Relaxed point defects in PaPO5 (C2/c)

Each is one defect in a periodic cell, named by the atoms that it adds and removes. Nearby atoms may have rearranged, and its site needn't be the most stable one. Unless it was free, the lattice is the bulk crystal's, which may come from another functional.

One interstitial H atom (HO50P10Pa10, charge +1), relaxed in r2SCAN:
71
Lattice="-3.9708 7.8857 -6.9854 -4.0602 7.8857 6.9684 7.9864 3.9428 6.9939" pbc="T T T"
O -3.919 8.03 -4.6
Pa -1.982 7.886 -3.488
O -2.375 9.97 -2.84
O -0.049 7.769 -2.388
O -4.112 11.718 -2.393
O -2.998 7.336 -1.756
P -3.009 10.855 -1.753
O -1.903 3.815 -1.088
O -1.937 11.74 -1.126
O 0.395 5.976 -0.701
O -3.65 9.965 -0.674
Pa 0.044 3.929 -0.08
Pa 0.004 11.792 -0.031
O -0.371 1.927 0.673
O -0.331 9.701 0.663
O -4.402 13.687 0.656
O 1.895 4.042 1.091
O -2.095 7.958 1.09
O 1.929 11.969 1.091
P -0.999 8.814 1.73
O -1.001 12.361 1.702
P -5.036 12.794 1.739
P 2.997 12.83 1.741
O -5.028 16.319 1.743
O -0.958 4.874 1.776
P 2.981 4.903 1.76
O 2.975 8.438 1.788
H -0.785 5.834 1.877
O 0.033 7.868 2.361
O -3.949 11.922 2.368
O 2.319 5.78 2.839
O -1.616 9.722 2.812
O -5.673 13.686 2.822
O 2.352 13.767 2.793
Pa -2.01 11.811 3.432
Pa 1.979 7.863 3.525
Pa 1.94 15.761 3.576
O 1.579 9.942 4.143
O -2.376 13.893 4.124
O -2.412 5.983 4.197
O 5.643 6.012 4.164
O 3.92 7.774 4.621
O -0.119 11.724 4.582
O 4.991 3.365 5.224
P 4.993 6.891 5.247
O 0.962 7.315 5.249
P 0.953 10.845 5.226
O -3.031 11.233 5.185
P -3.02 14.788 5.195
P -3.062 6.914 5.263
O 0.948 15.186 5.277
O -1.974 7.779 5.885
O 2.042 11.714 5.85
O -1.96 15.649 5.872
O 4.358 5.993 6.323
O 0.314 9.958 6.311
O 0.308 17.849 6.345
Pa -0.04 7.878 6.995
Pa 3.959 11.822 6.97
Pa -0.068 15.773 7.028
O 3.614 9.734 7.643
O -0.439 13.694 7.661
O 1.903 7.957 8.095
O 1.866 15.862 8.102
P 2.971 8.846 8.723
O 2.94 12.363 8.713
O 4.073 7.987 9.369
O -0.009 11.905 9.359
O 2.333 9.733 9.807
Pa 1.937 11.815 10.452
O 3.863 11.713 11.58

One interstitial H atom (HO50P10Pa10, charge -1), loosely relaxed in r2SCAN:
71
Lattice="-3.9708 7.8857 -6.9854 -4.0602 7.8857 6.9684 7.9864 3.9428 6.9939" pbc="T T T"
O -3.942 7.844 -4.559
Pa -1.996 7.821 -3.41
O -2.411 9.924 -2.799
O -4.177 11.642 -2.363
O -0.155 7.643 -2.167
O -3.051 7.282 -1.689
P -3.03 10.857 -1.739
O -1.943 11.785 -1.197
O -1.77 3.73 -1.071
O 0.439 5.751 -0.612
O -3.568 9.988 -0.583
Pa 0.228 3.58 0.009
Pa -4.008 7.916 0.035
Pa -0.02 11.809 -0.041
O -0.534 1.609 0.635
O -0.448 9.734 0.57
O -4.456 13.972 0.604
O -6.045 12.054 0.923
O -2.073 7.939 1.179
O 1.846 11.656 1.193
O 1.873 4.189 1.319
P -4.999 12.949 1.605
O -0.974 4.157 1.736
P -0.989 8.868 1.727
O -0.974 12.442 1.674
O 3.102 8.474 1.811
P 2.912 12.579 1.785
P 3.004 5.011 1.905
O -5.005 16.386 1.945
O -3.871 12.077 2.157
O 0.158 8.083 2.353
O -1.615 9.798 2.785
O 2.256 13.492 2.84
O -5.677 13.686 2.779
O 2.449 5.934 2.999
Pa -2.02 11.899 3.39
Pa 1.916 15.617 3.404
Pa 2.046 8.052 3.585
O -2.488 5.909 3.988
O 5.62 6.023 4.147
O 1.718 10.17 4.147
O -2.408 13.922 4.175
O -0.074 11.876 4.539
O 3.996 7.85 4.718
O -3.067 11.224 5.011
P -3.061 6.829 5.074
O 0.919 7.68 5.238
P 1.056 11.086 5.196
O 0.856 15.19 5.178
O 5.031 3.35 5.258
P 5.065 6.915 5.283
P -3.085 14.658 5.351
O -1.94 7.655 5.674
O 2.117 12.011 5.795
O -2.04 15.558 6.028
O 0.267 17.821 6.177
O 4.409 5.988 6.335
O 0.478 10.231 6.335
Pa -0.277 8.258 6.962
H -2.061 9.87 6.978
Pa -0.051 15.777 6.977
O 3.532 9.795 7.633
O -0.379 13.733 7.772
O 1.725 8.11 8.039
P 2.872 8.87 8.684
O 2.907 12.436 8.712
O 3.936 7.932 9.254
O -0.017 11.947 9.471
O 2.309 9.761 9.818
Pa 1.936 11.834 10.466
O 3.892 11.719 11.457

One interstitial H atom (HO50P10Pa10, atomic moments summing to 1 μB), loosely relaxed in r2SCAN:
71
Lattice="-3.9708 7.8857 -6.9854 -4.0602 7.8857 6.9684 7.9864 3.9428 6.9939" pbc="T T T"
O -3.909 7.989 -4.593
Pa -1.984 7.887 -3.491
O -2.367 9.964 -2.831
O -0.053 7.79 -2.407
O -4.077 11.737 -2.37
O -2.993 7.324 -1.749
P -2.998 10.857 -1.745
O -1.939 3.826 -1.097
O -1.906 11.713 -1.106
O 0.391 6.006 -0.712
O -3.638 9.958 -0.668
Pa 0.037 3.921 -0.068
Pa 0.026 11.781 -0.012
O -0.363 1.873 0.671
O -0.323 9.685 0.67
O -4.416 13.698 0.652
O 1.928 4.019 1.103
O -2.101 7.958 1.087
O 1.938 11.921 1.102
P -1.002 8.804 1.734
O -0.991 12.356 1.708
P -5.039 12.797 1.737
P 3.007 12.8 1.746
O -5.035 16.339 1.739
O -0.947 4.909 1.779
P 2.993 4.892 1.762
O 2.955 8.434 1.784
H -0.771 5.867 1.881
O 0.022 7.844 2.358
O -3.948 11.924 2.35
O 2.33 5.769 2.846
O -1.609 9.709 2.816
O -5.661 13.692 2.827
O 2.365 13.72 2.799
Pa -2.016 11.817 3.447
Pa 1.97 7.848 3.51
Pa 1.952 15.761 3.56
O 1.577 9.934 4.137
O -2.382 13.916 4.111
O -2.416 6.019 4.201
O 5.626 6.011 4.164
O 3.889 7.756 4.619
O -0.103 11.733 4.578
O -3.006 11.223 5.138
O 5.003 3.352 5.232
O 0.941 7.311 5.241
P 0.96 10.847 5.216
P -3.026 14.803 5.189
P -3.065 6.93 5.263
P 4.978 6.891 5.251
O 0.926 15.178 5.318
O 2.057 11.708 5.839
O -1.987 7.81 5.895
O -1.97 15.68 5.853
O 4.348 5.98 6.321
O 0.322 9.965 6.306
O 0.303 17.875 6.35
Pa -0.06 7.89 6.99
Pa 3.959 11.821 6.972
Pa -0.071 15.777 7.007
O 3.591 9.742 7.633
O -0.426 13.69 7.672
O 1.873 7.977 8.085
O 1.857 15.872 8.112
P 2.958 8.848 8.717
O 2.948 12.377 8.712
O 4.044 7.983 9.35
O 0.013 11.909 9.374
O 2.323 9.745 9.798
Pa 1.946 11.821 10.459
O 3.854 11.737 11.589
